Relaxed crystal structures

AsF3 (Pna21), relaxed in r2SCAN+D4:
{"group": "Pna2_1", "cell": {"a": 6.813, "b": 5.062, "c": 7.193}, "sites": [["As", "4a", 0.2079, 0.0417, 0], ["F", "4a", 0.063, 0.4082, 0.4469], ["F", "4a", 0.1878, 0.8176, 0.6086], ["F", "4a", 0.1887, 0.8728, 0.2109]]}

AsI3 (R-3), relaxed in r2SCAN+D4:
{"group": "R-3", "cell": {"a": 7.238, "c": 20.975}, "sites": [["As", "6c", 0, 0, 0.1886], ["I", "18f", 0.3452, 0.3285, 0.0829]]}

BiAsI3Br3 (P-1), relaxed in r2SCAN+D4:
{"group": "P-1", "cell": {"a": 7.245, "b": 12.51, "c": 8.112, "alpha": 123.25, "beta": 88.88, "gamma": 90.26}, "sites": [["Bi", "2i", 0.988, 0.1847, 1.0246], ["As", "2i", 0.482, 0.3261, 0.9548], ["Br", "2i", 0.1689, 0.4175, 0.2299], ["Br", "2i", 0.3447, 0.1121, 0.7544], ["Br", "2i", 0.3479, 0.4116, 0.7731], ["I", "2i", 0.6496, 0.2758, 0.2624], ["I", "2i", 0.8022, 0.2476, 0.7327], ["I", "2i", 0.8394, 0.9023, 0.731]]}

BiAsBr5Cl (P-1), relaxed in r2SCAN+D4:
{"group": "P-1", "cell": {"a": 6.962, "b": 12.187, "c": 7.587, "alpha": 122.79, "beta": 89.58, "gamma": 88.92}, "sites": [["Bi", "2i", 0.9869, 0.1794, 0.0223], ["As", "2i", 0.4819, 0.3196, 0.9416], ["Br", "2i", 0.1625, 0.4166, 0.2443], ["Cl", "2i", 0.3567, 0.1185, 0.7518], ["Br", "2i", 0.3403, 0.4045, 0.7506], ["Br", "2i", 0.6641, 0.2593, 0.2529], ["Br", "2i", 0.7932, 0.244, 0.7308], ["Br", "2i", 0.8412, 0.9067, 0.7419]]}

BiAsI5Cl (P-1), relaxed in r2SCAN+D4:
{"group": "P-1", "cell": {"a": 7.267, "b": 12.841, "c": 8.046, "alpha": 121.39, "beta": 90.19, "gamma": 90.65}, "sites": [["Bi", "2i", 0.9833, 0.1758, 0.012], ["As", "2i", 0.4762, 0.3294, 0.9712], ["I", "2i", 0.1745, 0.4236, 0.2565], ["Cl", "2i", 0.3292, 0.1384, 0.7855], ["I", "2i", 0.3322, 0.4193, 0.7613], ["I", "2i", 0.6491, 0.2523, 0.2441], ["I", "2i", 0.7911, 0.2413, 0.7322], ["I", "2i", 0.8448, 0.9091, 0.7281]]}

BiAsI4Cl2 (P-1), relaxed in r2SCAN+D4:
{"group": "P-1", "cell": {"a": 7.177, "b": 12.716, "c": 7.883, "alpha": 122.48, "beta": 91.79, "gamma": 91.5}, "sites": [["Bi", "2i", 1.0456, 0.1736, 1.0006], ["As", "2i", 0.5387, 0.3439, 1.015], ["Cl", "2i", 0.2058, 0.3973, 0.2259], ["Cl", "2i", 0.3244, 0.1018, 0.7705], ["I", "2i", 0.3213, 0.4252, 0.7517], ["I", "2i", 0.6756, 0.2696, 0.2552], ["I", "2i", 0.8027, 0.2518, 0.7377], ["I", "2i", 0.8257, 0.9059, 0.7191]]}

BiAsI2Br4 (P-1), relaxed in r2SCAN+D4:
{"group": "P-1", "cell": {"a": 7.246, "b": 12.307, "c": 7.72, "alpha": 121.46, "beta": 88.28, "gamma": 92.31}, "sites": [["Bi", "2i", 0.0364, 0.1685, -0.0076], ["As", "2i", 0.5362, 0.3472, 0.0251], ["Br", "2i", 0.1928, 0.4087, 0.249], ["Br", "2i", 0.3393, 0.0937, 0.7433], ["Br", "2i", 0.3447, 0.436, 0.7658], ["I", "2i", 0.6522, 0.2608, 0.2535], ["I", "2i", 0.8232, 0.2617, 0.7447], ["Br", "2i", 0.8532, 0.9107, 0.743]]}

BiAsBr5Cl (P-1), relaxed in PBE+D3:
{"group": "P-1", "cell": {"a": 6.87, "b": 12.007, "c": 7.46, "alpha": 122.69, "beta": 89.67, "gamma": 89.72}, "sites": [["Bi", "2i", 0.987, 0.1747, 0.0041], ["As", "2i", 0.4838, 0.3312, 0.9724], ["Br", "2i", 0.1746, 0.4231, 0.2509], ["Cl", "2i", 0.3452, 0.118, 0.7569], ["Br", "2i", 0.3391, 0.416, 0.7584], ["Br", "2i", 0.6521, 0.2599, 0.2473], ["Br", "2i", 0.7975, 0.2443, 0.7285], ["Br", "2i", 0.8426, 0.9057, 0.733]]}
